Relaxed surfaces of TiTaN3 (Ibca)

Miller indices refer to the conventional cell with roughly a = 9.6 Å, b = 9.6 Å, c = 9.6 Å. A slab's termination, or an adsorbate's site, needn't be the most stable one. Unless it was free, the lattice is the bulk crystal's, which may come from another functional.

A (111) slab (96 N, 32 Ta and 32 Ti atoms), relaxed in r2SCAN:
160
Lattice="13.5804 0 0 -6.7993 11.7622 0 0 0 25.2295" pbc="T T F"
N 0.077 1.86 7.436
N 5.152 10.828 7.44
N -5.146 10.795 7.47
N 10.286 2.083 7.646
N 3.483 1.726 7.743
N 6.574 7.889 7.747
N 6.651 2.009 7.89
N 8.498 4.72 7.875
N 5.243 5.018 7.889
N -1.899 4.627 8.023
N 3.676 7.784 7.98
N -1.761 11.033 7.954
Ti -6.748 11.735 8.12
Ta 8.483 2.711 8.276
Ti 4.867 3.083 8.303
Ta 6.956 5.977 8.287
Ta 10.613 0.258 8.362
Ta 1.695 2.442 8.404
Ti 8.101 9.067 8.392
Ti -1.357 2.851 8.496
Ta 5.077 9.078 8.495
Ta -3.595 11.582 8.502
Ti 6.702 0.135 8.553
Ti 10.202 5.749 8.552
Ti 3.519 5.958 8.567
N -1.813 7.201 8.595
Ta -0.322 5.728 8.845
N 1.483 6.518 8.769
Ti 2.034 8.643 8.837
Ta -1.652 9.145 8.822
N 0.379 9.703 8.821
N 8.659 0.643 9.111
N 3.078 3.936 9.087
N 8.701 7.165 9.082
N 0.345 3.791 9.241
N -3.64 9.542 9.247
N 3.316 10.157 9.247
N 6.842 9.984 9.445
N 1.538 0.893 9.492
N 12.029 0.897 9.452
N 5.312 2.952 10.225
N 8.405 3.099 10.23
N 6.704 5.729 10.234
N 6.468 0.115 10.472
N 10.298 5.544 10.467
N 3.654 6.144 10.482
N 4.926 8.519 10.634
N -3.041 11.747 10.642
N -1.823 3.272 10.705
N 1.85 8.533 10.75
N -0.3 5.944 10.755
N -1.489 9.038 10.76
Ti 8.286 1.123 10.918
Ta 8.494 6.605 10.93
Ta 3.663 4.051 10.963
Ta 0.381 9.983 11.012
Ta 1.693 6.474 11.058
Ti -2.032 7.075 11.149
Ti 3.505 9.796 11.14
Ti -3.446 9.896 11.149
Ti -0.018 3.797 11.201
Ti 6.783 3.891 11.302
Ti 2.009 0.798 11.445
Ta 11.906 1.301 11.44
Ta 6.506 9.653 11.413
Ta 5.06 1.291 11.467
Ta 9.954 3.71 11.452
Ti 5.416 6.765 11.453
N 0.279 1.906 11.686
N -5.239 10.585 11.673
N 5.017 11.021 11.675
N 1.871 4.602 11.826
N -3.715 7.859 11.822
N 1.883 11.077 11.821
N 9.965 1.705 11.917
N 3.313 2.289 11.927
N 7.125 7.765 11.936
N 5.216 4.778 12.241
N 8.348 4.882 12.246
N 6.843 2.17 12.284
N -0.026 9.597 12.946
N -1.531 6.885 12.983
N 1.601 6.989 12.989
N -0.307 4.003 13.293
N 3.504 9.479 13.302
N -3.147 10.063 13.312
N 4.934 0.691 13.408
N 10.533 3.908 13.408
N 4.946 7.166 13.403
N 6.538 9.861 13.543
N 1.801 0.746 13.555
N 12.056 1.182 13.556
Ta 0.311 2.114 13.817
Ti 1.401 5.003 13.777
Ta -3.136 8.058 13.778
Ta -5.089 10.466 13.79
Ta 1.757 10.476 13.762
Ti 4.808 10.97 13.785
Ti 0.034 7.876 13.927
Ti 6.835 7.97 14.028
Ti 10.263 1.871 14.08
Ti 3.312 1.971 14.089
Ti 8.849 4.692 14.08
Ta 6.436 1.784 14.217
Ta 5.124 5.293 14.171
Ta -1.676 5.162 14.299
Ta 3.155 7.716 14.267
Ti -1.468 10.644 14.311
N 8.306 2.729 14.47
N 4.967 3.234 14.48
N 7.117 5.823 14.475
N 8.64 8.495 14.525
N 9.859 0.02 14.588
N 1.891 3.248 14.595
N 3.163 5.623 14.747
N -3.48 6.223 14.763
N 0.349 11.652 14.757
N 0.113 6.038 14.995
N -1.587 8.669 14.999
N 1.505 8.816 15.004
N 5.279 10.874 15.737
N -0.024 1.783 15.784
N -5.211 10.87 15.778
N 3.502 1.611 15.983
N 10.458 2.225 15.982
N 6.473 7.976 15.989
N -1.884 4.602 16.147
N 3.74 7.831 16.143
N -1.842 11.124 16.118
N 6.438 2.064 16.409
Ta 8.469 2.622 16.408
Ti 4.783 3.124 16.392
Ta 7.139 6.039 16.384
N 5.334 5.249 16.461
N 8.63 4.566 16.634
Ta 10.413 0.185 16.728
Ta 1.74 2.689 16.735
Ti 3.299 5.809 16.663
Ti -3.384 6.018 16.678
Ti 8.174 8.916 16.734
Ti 0.115 11.632 16.677
Ti -1.284 2.7 16.838
Ta 5.123 9.325 16.826
Ta -0.139 5.79 16.942
Ti 1.951 8.685 16.927
Ta -3.796 11.51 16.867
Ta -1.666 9.056 16.953
Ti -0.015 0.032 17.109
N 3.142 3.984 17.249
N 8.716 7.14 17.207
N 8.578 0.734 17.275
N 1.574 6.749 17.34
N 0.166 9.758 17.339
N -1.681 7.047 17.354
N 0.243 3.879 17.483
N 3.334 10.041 17.486
N -3.469 9.684 17.583
N 1.666 0.939 17.789
N 11.963 0.972 17.759
N 6.74 9.907 17.793
